Relaxed structures from a DFT study of a Si dangling bond (backed by one Ge, one O and one Si) near the interface of HfO2/SiO2 on Si0.5Ge0.5(001) strained to Si

They can include metastable forms and reference structures, such as a clean host or a free molecule. Learned potentials proposed many of the starting structures, and made any amorphous part.

A reaction's end (FGe40H3Hf33O130Si82), relaxed in r2SCAN:
289
Lattice="10.8885 0 0 0 10.8885 0 1.0953 -0.3708 38.3968" pbc="T T T"
O 2.846 2.74 0.008
O 8.31 8.118 0.055
Si 9.461 9.264 0.143
Si 4.034 3.853 0.165
Si 1.97 7.046 0.243
Si 4.035 9.43 0.232
Si 1.594 1.732 0.271
Si 7.212 6.96 0.348
Si 7.484 1.8 0.429
Si 9.117 3.609 0.439
Si 0.202 8.099 1.441
Si 2.83 0.084 1.498
Si 5.645 2.741 1.545
Ge 5.601 8.217 1.535
Si 8.476 0.036 1.573
Si 3.025 5.481 1.58
Ge 0.071 2.788 1.679
Si 8.306 5.403 1.682
Si 4.252 1.373 2.912
Si 9.76 6.783 2.938
Ge 1.539 9.508 2.888
Ge 7.014 9.594 2.946
Ge 1.55 4.189 2.981
Ge 4.316 6.832 3.033
Ge 9.749 1.311 3.112
Ge 6.928 4.081 3.067
Si 5.582 0.017 4.346
Si 2.914 2.737 4.307
Si 8.383 8.162 4.297
Si 8.356 2.727 4.421
Si 0.168 5.484 4.41
Si 2.921 8.216 4.359
Ge 5.633 5.476 4.5
Ge 0.255 10.831 4.455
Ge 1.613 1.402 5.807
Ge 6.977 1.35 5.763
Ge 4.187 4.082 5.802
Si 9.721 4.091 5.792
Ge 1.569 6.839 5.762
Ge 7.065 6.869 5.827
Si 4.271 9.545 5.778
Ge 9.673 9.495 5.793
Si 2.952 0.014 7.196
Si 8.352 0.017 7.175
Ge 5.615 2.73 7.188
Si 11.057 2.727 7.188
Si 8.395 5.445 7.199
Si 2.899 5.495 7.197
Si 5.615 8.192 7.192
Ge 11.073 8.156 7.216
Ge 4.268 1.376 8.637
Si 9.696 1.36 8.567
Ge 1.555 4.106 8.574
Ge 6.999 4.108 8.601
Si 4.272 6.812 8.583
Ge 7.02 9.538 8.587
Ge 1.568 9.555 8.604
Ge 9.698 6.801 8.652
Ge 5.677 0.021 10.041
Si 11.004 -0.018 9.962
Si 8.343 2.695 9.971
Si 2.947 2.806 9.997
Si 5.597 5.451 9.99
Si 2.948 8.172 9.977
Si 8.358 8.199 10.035
Ge 11.083 5.434 10.059
Ge 1.55 1.364 11.235
Si 4.305 4.116 11.447
Ge 9.626 4.064 11.407
Ge 6.968 6.808 11.386
Ge 1.594 6.852 11.427
Ge 4.301 9.514 11.416
Si 9.687 9.547 11.444
Ge 7.038 1.389 11.502
Si 2.924 0.084 12.652
Ge 11.044 2.628 12.701
Si 2.983 5.51 12.819
Si 8.297 5.464 12.808
Si 11.058 8.193 12.798
Si 8.34 -0.048 12.92
Si 5.626 2.745 12.881
Ge 5.668 8.166 12.916
Ge 1.569 4.052 13.999
Ge 1.616 9.604 14.046
Si 9.674 6.836 14.145
Si 4.247 1.311 14.161
Ge 9.748 1.289 14.267
Ge 6.971 4.125 14.314
Ge 4.205 6.873 14.387
Ge 7.032 9.522 14.48
Si 10.899 5.222 15.272
Si 2.642 2.502 15.382
Si 0.544 0.184 15.526
Si 8.715 2.995 15.497
Si 3.263 8.784 15.541
Si 5.053 10.434 15.52
Si 5.844 5.766 15.659
Si 8.257 7.833 15.777
O 1.568 1.394 15.927
O 9.844 4.134 15.933
O 7.054 6.777 16.083
F 0.872 5.982 16.393
O 3.091 3.301 16.724
O 8.181 2.242 16.838
H 5.294 0.029 16.911
O 11.207 10.266 16.937
O 2.508 8.696 17.02
O 5.139 5.399 17.075
O 8.954 8.059 17.253
Si 1.296 9.362 17.89
Si 2.611 3.364 18.273
O 6.497 3.553 18.28
Si 7.885 2.723 18.355
O 1.088 3.957 18.393
O 10.023 5.892 18.353
Si 5.326 4.646 18.482
Si 9.81 7.487 18.523
O 11.245 8.231 18.562
O 9.264 3.451 18.84
O 2.699 1.876 18.879
O 3.837 4.194 18.969
Si 10.535 4.482 18.984
O 1.971 10.245 19.065
O 7.489 1.478 19.28
O 5.942 5.59 19.644
Si 2.091 0.763 19.863
O 9.02 7.756 19.949
O 0.595 1.299 20.229
O 6.695 10.07 20.314
Si 7.562 0.544 20.584
O 10.774 4.726 20.555
O 9.158 0.261 20.777
Si 6.413 5.193 21.146
O 2.964 0.599 21.208
Si 10.417 1.043 21.391
O 7.861 4.535 21.398
Si 9.223 7.999 21.545
Hf 6.027 8.803 21.647
O 5.316 4.155 21.779
O 6.414 6.665 21.85
O 10.399 8.955 21.908
O 7.1 1.219 21.97
O 3.287 5.762 21.996
O 10.055 2.424 22.238
Hf 9.749 4.473 22.157
O 4.174 8.237 22.211
O 9.347 6.586 22.397
O 7.889 8.58 22.384
O 2.876 3.151 22.506
Si 3.918 4.37 22.529
O 1.578 7.697 22.483
O 11.072 0.285 22.669
Si 3.043 7.189 22.701
O 5.421 10.284 22.906
Hf 3.174 1.041 23.122
O 11.321 4.822 23.477
Hf 0.72 9.237 23.451
O 2.611 9.96 23.617
Hf 7.615 6.647 23.665
Hf 6.606 0.858 23.861
O 4.931 1.965 23.913
O 1.616 1.818 24.068
O 6.501 5.018 24.149
O 3.869 4.607 24.186
Hf 10.462 1.544 24.291
O 8.435 1.988 24.335
O 8.889 4.874 24.279
O 3.377 7.214 24.376
O 5.911 7.626 24.37
Hf 1.873 3.834 24.504
Hf 4.466 9.202 24.456
O 11.492 7.833 24.99
Hf 10.46 6.037 25.066
O 8.764 7.461 25.118
O 10.661 10.605 25.063
O 6.249 10.156 25.219
Hf 7.532 3.614 25.341
Hf 5.07 5.932 25.313
O 3.744 0.342 25.385
O 11.025 3.081 25.589
O 1.409 5.485 25.799
O 6.609 1.679 25.874
Hf 4.571 2.206 26.05
O 2.745 3.015 26.23
O 5.617 4.019 26.259
Hf 2.186 7.323 26.339
O 3.745 8.779 26.359
O 6.73 6.278 26.651
O 3.79 6.031 26.837
O 9.817 5.999 26.939
O 8.631 9.774 26.852
Hf 6.847 -0.24 27.084
Hf 8.328 7.592 27.113
Hf 10.55 10.424 27.117
O 1.483 0.779 27.176
O 8.025 3.762 27.233
O 1.309 9.124 27.197
Hf 3.048 10.479 27.232
O 9.952 1.456 27.36
Hf 0.967 2.719 27.486
O 4.719 0.894 27.68
O 6.522 8.821 27.884
Hf 6.538 4.919 28.219
O 10.001 7.949 28.349
O 1.973 6.908 28.4
O 7.294 1.137 28.518
O 10.418 3.917 28.53
O 2.268 3.796 28.646
Hf 8.904 2.499 28.704
O 4.933 3.671 28.78
Hf 3.407 5.476 28.82
O 8.051 6.176 28.877
Hf 9.983 5.858 29.08
O 5.253 6.391 29.175
O 2.798 9.725 29.194
O 10.648 10.338 29.202
Hf 0.861 8.515 29.307
Hf 5.626 1.884 29.532
O 0.953 1.87 29.673
O 7.326 3.473 29.73
Hf 5.794 8.33 29.715
O 5.439 10.488 29.987
O 3.757 1.51 30.222
O 11.096 6.94 30.443
Hf 2.386 2.973 30.526
O 9.306 1.884 30.599
O 2.936 5.116 30.707
O 7.409 8.204 30.694
Hf 3.636 10.366 30.846
Hf 10.927 0.493 30.911
O 9.563 4.67 31.063
O 4.43 8.471 31.213
O 0.944 9.364 31.215
O 5.876 2.511 31.566
Hf 7.955 3.246 31.721
O 1.974 0.86 31.927
O 1.082 3.692 31.974
Si 10.602 4.505 32.28
Si 7.737 8.405 32.263
O 3.526 3.383 32.398
O 7.101 4.93 32.403
O 9.197 7.844 32.531
Hf 11.189 7.871 32.47
O 9.906 0.095 32.601
O 2.418 7.215 32.586
O 7.487 9.953 32.632
Si 4.857 2.605 32.842
Hf 2.538 5.187 32.783
O 11.259 5.815 32.948
O 7.83 1.707 32.951
O 3.24 9.84 33.022
O 6.526 7.592 33.081
Si 8.432 0.247 33.243
O 4.288 1.12 33.211
Si 2.775 0.477 33.314
O 4.75 5.945 33.265
Hf 4.081 7.953 33.282
O 9.785 3.581 33.376
Si 6.399 5.939 33.416
O 5.461 3.324 34.176
O 11.218 8.721 34.263
O 1.948 0.777 34.632
O 2.463 5.197 34.745
O 7.207 5.84 34.832
O 8.284 0.064 34.867
Si 10.004 3.431 35.039
O 3.442 7.614 35.141
O 11.528 2.877 35.387
O 8.804 2.511 35.573
O 9.668 4.914 35.571
O 9.281 7.466 35.573
O 3.506 2.541 35.653
Si 5.132 2.798 35.703
Si 10.78 8.136 35.695
O 6.213 1.566 35.833
Si 1.977 1.952 35.759
Si 8.515 6.053 35.786
Si 2.467 6.45 35.765
Si 7.826 1.241 35.874
O 11.848 6.976 36.055
O 10.838 9.212 36.945
O 5.466 3.791 36.957
O 1.887 1.25 37.217
O 2.891 5.878 37.229
O 7.911 5.954 37.291
O 8.158 0.779 37.376
H 5.737 9.609 37.387
H 10.689 3.654 37.502
O 4.01 7.94 38.21

A reaction's end (FGe40H4Hf33O130Si82, net moment 1 μB), relaxed in HSE06:
290
Lattice="10.8885 0 0 0 10.8885 0 1.0953 -0.3708 38.3968" pbc="T T T"
O 2.841 2.726 0.027
O 8.305 8.11 0.075
Si 4.025 3.838 0.177
Si 1.961 7.043 0.247
Si 9.455 9.252 0.153
Si 4.023 9.427 0.241
Si 1.591 1.718 0.281
Si 7.471 1.792 0.445
Si 7.204 6.955 0.356
Si 9.098 3.597 0.458
Si 0.193 8.088 1.449
Si 2.823 0.078 1.51
Ge 5.589 8.21 1.539
Si 8.464 0.024 1.577
Si 5.632 2.731 1.559
Si 3.012 5.472 1.579
Ge 0.06 2.777 1.682
Si 8.293 5.396 1.693
Si 4.24 1.365 2.923
Si 9.749 6.773 2.944
Ge 1.527 9.499 2.893
Ge 1.537 4.182 2.983
Ge 4.303 6.823 3.035
Ge 7.002 9.586 2.951
Ge 9.737 1.3 3.115
Ge 6.913 4.074 3.075
Si 2.9 2.73 4.31
Si 8.372 8.153 4.3
Si 5.569 0.008 4.351
Si 8.345 2.719 4.422
Si 0.153 5.473 4.414
Si 2.91 8.209 4.361
Ge 5.617 5.469 4.506
Ge 0.243 10.82 4.46
Ge 6.964 1.342 5.765
Ge 1.599 1.396 5.81
Ge 4.171 4.075 5.807
Si 9.705 4.081 5.795
Ge 1.555 6.833 5.762
Ge 7.053 6.861 5.831
Si 4.257 9.538 5.78
Ge 9.658 9.486 5.798
Si 2.94 0.007 7.195
Si 8.338 0.01 7.177
Ge 5.604 2.724 7.189
Si 11.04 2.719 7.189
Si 8.382 5.434 7.201
Si 2.882 5.489 7.198
Ge 11.06 8.15 7.219
Si 5.599 8.185 7.192
Ge 4.252 1.373 8.636
Si 9.681 1.352 8.569
Ge 1.534 4.102 8.573
Ge 6.984 4.101 8.61
Si 4.256 6.805 8.578
Ge 7.007 9.528 8.587
Ge 1.555 9.553 8.608
Ge 9.686 6.789 8.65
Ge 5.664 0.017 10.034
Si 10.987 -0.021 9.965
Si 8.337 2.689 9.976
Si 2.927 2.805 9.991
Si 5.574 5.447 9.989
Si 2.934 8.162 9.973
Si 8.345 8.182 10.029
Ge 11.067 5.426 10.067
Ge 1.528 1.373 11.237
Si 4.271 4.12 11.443
Ge 9.614 4.058 11.425
Ge 1.58 6.847 11.43
Ge 6.957 6.792 11.384
Ge 4.288 9.506 11.404
Si 9.675 9.525 11.434
Ge 7.025 1.382 11.496
Si 2.904 0.075 12.628
Ge 11.05 2.649 12.729
Si 2.963 5.516 12.835
Si 8.281 5.453 12.823
Si 11.039 8.176 12.804
Si 8.331 -0.071 12.895
Si 5.594 2.744 12.852
Ge 5.672 8.173 12.898
Ge 1.6 9.604 14.032
Si 4.227 1.304 14.119
Ge 1.547 4.097 14.066
Ge 9.736 1.26 14.234
Si 9.674 6.809 14.161
Ge 6.929 4.098 14.307
Ge 4.205 6.904 14.368
Ge 7.035 9.513 14.468
Si 2.644 2.49 15.365
Si 10.838 5.207 15.384
Si 0.533 0.188 15.515
Si 8.65 2.916 15.469
Si 3.277 8.831 15.513
Si 5.066 10.456 15.479
Si 5.84 5.776 15.64
Si 8.255 7.818 15.766
O 1.552 1.4 15.896
O 9.74 4.068 15.892
O 7.051 6.764 16.092
O 3.152 3.217 16.726
O 8.168 2.144 16.824
H 5.299 0.057 16.868
O 11.202 10.297 16.939
O 2.554 8.825 17.003
O 5.089 5.447 17.08
H 3.496 5.873 17.063
F 2.57 6.045 17.077
O 8.965 8.038 17.237
Si 1.311 9.403 17.876
O 6.529 3.586 18.142
Si 7.89 2.718 18.308
Si 2.634 3.329 18.256
O 10.136 5.887 18.267
O 1.104 3.9 18.366
Si 5.348 4.625 18.462
Si 9.862 7.471 18.477
O 11.281 8.234 18.503
O 9.261 3.469 18.767
O 2.72 1.861 18.901
O 3.871 4.155 18.947
Si 10.56 4.462 18.934
O 1.948 10.252 19.094
O 7.444 1.558 19.315
O 5.973 5.541 19.633
Si 2.095 0.764 19.886
O 9.087 7.708 19.917
O 0.609 1.317 20.255
O 6.697 10.1 20.3
O 10.752 4.704 20.509
Si 7.557 0.574 20.579
O 9.157 0.3 20.735
O 2.967 0.6 21.227
Si 6.415 5.186 21.152
Si 10.41 1.055 21.39
O 7.859 4.543 21.425
Si 9.252 7.981 21.512
Hf 6.036 8.815 21.624
O 5.312 4.161 21.784
O 6.402 6.667 21.829
O 10.408 8.948 21.897
O 7.116 1.214 21.983
O 3.294 5.775 22.001
Hf 9.763 4.48 22.139
O 10.053 2.43 22.243
O 4.19 8.248 22.207
O 7.902 8.556 22.325
O 9.365 6.581 22.382
O 2.883 3.166 22.524
Si 3.921 4.385 22.54
O 1.596 7.714 22.477
O 11.031 0.282 22.671
Si 3.057 7.205 22.698
O 5.457 10.269 22.911
Hf 3.171 1.052 23.136
Hf 0.725 9.244 23.443
O 11.316 4.822 23.471
Hf 7.621 6.647 23.64
O 2.619 9.969 23.616
Hf 6.613 0.862 23.87
O 4.932 1.959 23.915
O 1.601 1.83 24.048
O 3.872 4.624 24.19
O 6.507 5.03 24.153
Hf 10.459 1.554 24.289
O 8.432 1.997 24.343
O 8.891 4.88 24.267
O 3.389 7.23 24.371
O 5.923 7.627 24.365
Hf 1.873 3.842 24.507
Hf 4.478 9.204 24.451
O 11.494 7.841 24.979
Hf 10.458 6.045 25.056
O 8.76 7.453 25.104
O 10.668 10.62 25.066
O 6.246 10.169 25.232
Hf 7.534 3.627 25.343
Hf 5.082 5.94 25.319
O 3.739 0.355 25.387
O 11.034 3.085 25.59
O 1.409 5.5 25.782
O 6.608 1.691 25.871
Hf 4.575 2.208 26.048
O 2.745 3.016 26.219
O 5.621 4.027 26.257
Hf 2.189 7.331 26.334
O 3.741 8.791 26.349
O 6.732 6.283 26.658
O 3.789 6.045 26.834
O 9.819 6.01 26.931
O 8.637 9.777 26.851
Hf 6.853 -0.235 27.093
Hf 8.334 7.592 27.107
Hf 10.557 10.436 27.117
O 1.487 0.784 27.182
O 8.02 3.767 27.239
O 1.312 9.13 27.198
Hf 3.049 10.483 27.235
O 9.96 1.466 27.369
Hf 0.968 2.721 27.489
O 4.725 0.9 27.675
O 6.538 8.828 27.892
Hf 6.544 4.928 28.224
O 10.008 7.945 28.346
O 1.974 6.911 28.391
O 7.295 1.148 28.518
O 10.419 3.924 28.529
O 2.275 3.794 28.644
Hf 8.906 2.508 28.708
O 4.943 3.68 28.785
Hf 3.408 5.479 28.815
O 8.058 6.184 28.871
Hf 9.989 5.868 29.073
O 5.25 6.401 29.173
O 2.803 9.728 29.197
O 10.656 10.337 29.197
Hf 0.864 8.52 29.304
Hf 5.63 1.89 29.535
O 0.955 1.877 29.683
O 7.33 3.475 29.738
Hf 5.802 8.338 29.72
O 5.438 10.49 29.976
O 3.764 1.516 30.225
O 11.097 6.945 30.438
Hf 2.39 2.979 30.527
O 9.303 1.88 30.595
O 2.931 5.113 30.699
O 7.411 8.216 30.704
Hf 3.642 10.373 30.847
Hf 10.926 0.493 30.909
O 9.575 4.656 31.082
O 4.444 8.487 31.22
O 0.936 9.364 31.212
O 5.886 2.505 31.574
Hf 7.963 3.247 31.728
O 1.979 0.853 31.926
O 1.099 3.695 31.984
Si 10.618 4.499 32.293
Si 7.748 8.411 32.269
O 3.542 3.394 32.387
O 7.109 4.927 32.419
O 9.207 7.85 32.526
Hf 11.195 7.871 32.472
O 9.913 0.101 32.601
O 2.432 7.221 32.587
O 7.501 9.956 32.646
Si 4.861 2.607 32.843
Hf 2.55 5.195 32.781
O 11.276 5.816 32.939
O 7.848 1.709 32.955
O 3.25 9.847 33.021
O 6.543 7.595 33.086
O 4.282 1.127 33.206
Si 8.445 0.251 33.25
Si 2.776 0.479 33.314
O 4.768 5.96 33.27
Hf 4.093 7.96 33.287
O 9.815 3.581 33.399
Si 6.415 5.946 33.425
O 5.452 3.316 34.185
O 11.212 8.712 34.269
O 1.95 0.78 34.629
O 2.477 5.212 34.74
O 7.218 5.847 34.839
O 8.295 0.068 34.872
Si 10.019 3.426 35.06
O 3.456 7.622 35.143
O 11.539 2.871 35.416
O 8.822 2.501 35.583
O 9.668 4.904 35.591
O 9.294 7.453 35.586
O 3.511 2.523 35.665
Si 5.135 2.785 35.71
Si 10.787 8.131 35.703
O 6.225 1.564 35.828
Si 1.984 1.938 35.771
Si 8.521 6.048 35.799
Si 2.482 6.459 35.763
Si 7.836 1.241 35.88
O 11.865 6.983 36.055
O 5.463 3.768 36.971
O 10.837 9.198 36.958
O 1.9 1.224 37.221
O 2.898 5.887 37.227
O 7.91 5.953 37.298
O 8.151 0.786 37.385
H 5.719 9.606 37.394
H 10.655 3.639 37.517
O 3.99 7.946 38.231

A reaction's end (FGe40H4Hf33O130Si82, net moment 1 μB), relaxed in HSE06:
290
Lattice="10.8885 0 0 0 10.8885 0 1.0953 -0.3708 38.3968" pbc="T T T"
O 2.84 2.737 0.024
O 8.305 8.12 0.07
Si 9.455 9.262 0.145
Si 4.025 3.848 0.169
Si 1.962 7.052 0.242
Si 4.023 9.436 0.229
Si 1.592 1.726 0.276
Si 7.205 6.964 0.348
Si 7.472 1.799 0.439
Si 9.099 3.605 0.448
Si 0.193 8.098 1.439
Si 2.825 0.086 1.5
Si 5.633 2.741 1.549
Ge 5.589 8.219 1.527
Si 8.467 0.034 1.569
Si 3.016 5.482 1.571
Ge 0.06 2.786 1.673
Si 8.296 5.405 1.681
Si 4.241 1.375 2.911
Si 9.75 6.783 2.931
Ge 1.528 9.509 2.881
Ge 7.001 9.596 2.938
Ge 1.538 4.193 2.969
Ge 4.306 6.833 3.025
Ge 9.738 1.31 3.107
Ge 6.916 4.084 3.063
Si 5.569 0.018 4.337
Si 2.9 2.74 4.295
Si 2.912 8.22 4.347
Si 8.371 8.162 4.283
Si 8.345 2.731 4.411
Si 0.155 5.484 4.398
Ge 0.245 10.83 4.449
Ge 5.62 5.478 4.494
Ge 6.962 1.354 5.749
Ge 1.557 6.843 5.743
Ge 1.599 1.409 5.795
Ge 4.171 4.083 5.791
Si 9.708 4.095 5.778
Ge 7.054 6.873 5.816
Ge 9.655 9.496 5.781
Si 4.257 9.551 5.765
Si 2.939 0.02 7.179
Si 8.337 0.024 7.158
Ge 5.598 2.728 7.176
Si 11.041 2.732 7.172
Si 8.386 5.447 7.182
Si 2.885 5.502 7.177
Si 5.6 8.198 7.173
Ge 11.06 8.159 7.197
Si 9.679 1.366 8.548
Ge 4.247 1.377 8.632
Ge 1.542 4.112 8.551
Ge 6.985 4.11 8.579
Si 4.255 6.82 8.557
Ge 9.689 6.802 8.633
Ge 7.003 9.545 8.567
Ge 1.549 9.565 8.582
Si 10.987 -0.007 9.94
Si 2.929 8.181 9.947
Ge 5.66 0.013 10.032
Si 8.325 2.696 9.95
Si 2.927 2.819 9.981
Ge 11.075 5.435 10.04
Si 5.58 5.459 9.952
Si 8.353 8.213 10.002
Ge 1.524 1.378 11.219
Ge 6.945 6.827 11.337
Si 4.29 4.138 11.413
Ge 9.615 4.063 11.381
Ge 1.579 6.868 11.399
Ge 4.266 9.507 11.412
Si 9.672 9.558 11.419
Ge 7.015 1.391 11.484
Si 2.903 0.103 12.632
Ge 11.009 2.622 12.698
Si 8.284 5.489 12.743
Si 5.598 2.761 12.842
Si 2.981 5.539 12.779
Si 11.046 8.211 12.771
Si 8.308 -0.06 12.894
Ge 5.643 8.144 12.899
Ge 1.551 4.072 13.957
Ge 1.603 9.623 14.027
Si 4.224 1.336 14.133
Si 9.643 6.856 14.093
Ge 6.964 4.153 14.228
Ge 9.701 1.28 14.263
Ge 7.006 9.512 14.472
Ge 3.909 6.659 14.733
Si 10.848 5.233 15.215
Si 2.617 2.524 15.359
Si 0.522 0.2 15.51
Si 8.662 3.017 15.455
Si 3.262 8.844 15.532
Si 5.048 10.471 15.489
Si 5.881 5.742 15.651
H 2.989 5.888 15.737
Si 8.261 7.843 15.763
O 1.533 1.421 15.884
O 9.799 4.144 15.869
O 7.055 6.793 16.042
F 0.728 6.018 16.376
O 3.073 3.292 16.713
O 8.074 2.332 16.805
H 5.299 0.068 16.875
O 11.189 10.301 16.929
O 2.509 8.781 17.011
O 5.323 5.25 17.085
O 8.954 8.047 17.241
Si 1.281 9.402 17.88
Si 2.599 3.38 18.259
Si 7.894 2.686 18.37
O 1.084 3.984 18.379
O 10.013 5.903 18.396
O 6.466 3.424 18.516
Si 5.354 4.587 18.534
Si 9.814 7.499 18.521
O 11.245 8.249 18.531
O 9.269 3.446 18.803
O 2.674 1.9 18.881
O 3.825 4.212 18.947
Si 10.53 4.481 18.985
O 1.943 10.272 19.067
O 7.642 1.355 19.217
O 5.941 5.584 19.666
Si 2.072 0.785 19.863
O 9.046 7.792 19.952
O 11.463 1.305 20.237
O 6.717 10.039 20.306
Si 7.593 0.503 20.576
O 10.764 4.679 20.559
O 9.171 0.214 20.868
O 2.953 0.622 21.199
Si 6.415 5.178 21.164
Si 10.431 1.03 21.42
O 7.857 4.521 21.425
Si 9.232 7.993 21.554
Hf 6.037 8.778 21.635
O 5.31 4.15 21.794
O 7.079 1.22 21.923
O 6.415 6.649 21.863
O 3.29 5.764 22.015
O 10.396 8.938 21.968
Hf 9.749 4.463 22.17
O 4.189 8.23 22.221
O 10.066 2.408 22.266
O 9.345 6.569 22.383
O 7.89 8.555 22.383
O 2.87 3.163 22.523
Si 3.918 4.372 22.545
O 1.597 7.705 22.495
O 11.122 0.286 22.682
Si 3.056 7.192 22.715
O 5.464 10.252 22.902
Hf 3.153 1.046 23.115
O 11.313 4.819 23.492
Hf 0.741 9.237 23.473
O 2.641 9.963 23.617
Hf 7.622 6.641 23.669
Hf 6.611 0.861 23.828
O 4.917 1.937 23.894
O 1.619 1.832 24.082
O 3.877 4.603 24.198
O 6.508 5.015 24.166
Hf 10.473 1.549 24.303
O 8.437 1.984 24.33
O 8.892 4.875 24.285
O 3.391 7.216 24.386
O 5.922 7.616 24.387
Hf 1.876 3.842 24.521
Hf 4.487 9.202 24.458
O 11.504 7.832 25.004
Hf 10.465 6.037 25.075
O 8.775 7.448 25.122
O 10.674 10.61 25.071
O 6.256 10.173 25.215
Hf 5.081 5.927 25.329
O 3.743 0.343 25.403
Hf 7.533 3.611 25.351
O 11.031 3.08 25.601
O 6.603 1.689 25.846
O 1.415 5.491 25.803
Hf 4.57 2.197 26.033
O 2.747 3.015 26.236
O 5.622 4.016 26.273
Hf 2.199 7.325 26.35
O 3.748 8.786 26.36
O 6.738 6.277 26.664
O 3.796 6.036 26.847
O 9.822 6 26.948
O 8.644 9.771 26.853
Hf 6.864 -0.235 27.075
Hf 8.339 7.587 27.119
Hf 10.563 10.428 27.125
O 1.489 0.778 27.189
O 8.022 3.759 27.244
O 1.32 9.127 27.209
Hf 3.056 10.481 27.244
O 9.961 1.458 27.37
Hf 0.973 2.716 27.499
O 4.727 0.912 27.677
O 6.537 8.835 27.888
Hf 6.547 4.924 28.231
O 1.985 6.91 28.405
O 10.013 7.941 28.354
O 7.294 1.146 28.506
O 10.42 3.916 28.537
Hf 8.908 2.499 28.709
O 2.273 3.795 28.656
O 4.942 3.692 28.807
Hf 3.419 5.473 28.828
O 8.061 6.18 28.881
Hf 9.991 5.86 29.082
O 5.257 6.406 29.18
O 2.808 9.726 29.207
O 10.658 10.333 29.203
Hf 0.87 8.514 29.311
Hf 5.63 1.888 29.53
O 0.957 1.872 29.688
O 7.333 3.466 29.739
Hf 5.805 8.344 29.717
O 5.442 10.495 29.98
O 3.765 1.515 30.227
O 11.102 6.939 30.445
Hf 2.391 2.975 30.533
O 9.301 1.872 30.598
O 2.934 5.111 30.71
O 7.416 8.223 30.7
Hf 10.927 0.489 30.914
Hf 3.648 10.375 30.853
O 9.575 4.651 31.085
O 4.451 8.489 31.224
O 0.934 9.36 31.217
O 5.887 2.5 31.574
Hf 7.962 3.24 31.728
O 1.981 0.849 31.929
O 1.098 3.69 31.99
Si 10.618 4.495 32.297
Si 7.75 8.409 32.266
O 3.541 3.388 32.393
O 7.109 4.922 32.416
O 9.206 7.845 32.526
Hf 11.195 7.865 32.472
O 9.914 0.098 32.606
O 2.433 7.216 32.588
O 7.501 9.952 32.65
Si 4.862 2.601 32.842
Hf 2.55 5.19 32.786
O 11.275 5.811 32.945
O 7.846 1.706 32.96
O 3.25 9.842 33.026
O 6.544 7.59 33.08
O 4.285 1.121 33.208
Si 8.445 0.248 33.253
Si 2.778 0.475 33.317
O 4.768 5.955 33.272
Hf 4.095 7.956 33.284
O 9.813 3.577 33.401
Si 6.415 5.942 33.42
O 5.456 3.313 34.182
O 11.216 8.713 34.267
O 1.95 0.778 34.631
O 2.476 5.211 34.746
O 7.221 5.846 34.834
O 8.295 0.066 34.875
Si 10.018 3.425 35.06
O 3.459 7.622 35.143
O 11.539 2.871 35.415
O 8.822 2.501 35.587
O 9.669 4.904 35.592
O 9.297 7.454 35.584
O 3.512 2.524 35.663
Si 5.135 2.786 35.707
Si 10.789 8.134 35.699
O 6.224 1.564 35.831
Si 1.984 1.94 35.769
Si 8.523 6.05 35.794
Si 2.483 6.461 35.763
Si 7.835 1.24 35.879
O 11.867 6.988 36.058
O 5.463 3.774 36.964
O 10.837 9.205 36.951
O 1.899 1.228 37.22
O 2.9 5.89 37.227
O 7.91 5.959 37.293
O 8.149 0.784 37.385
H 5.718 9.614 37.382
H 10.661 3.647 37.509
O 3.988 7.956 38.222
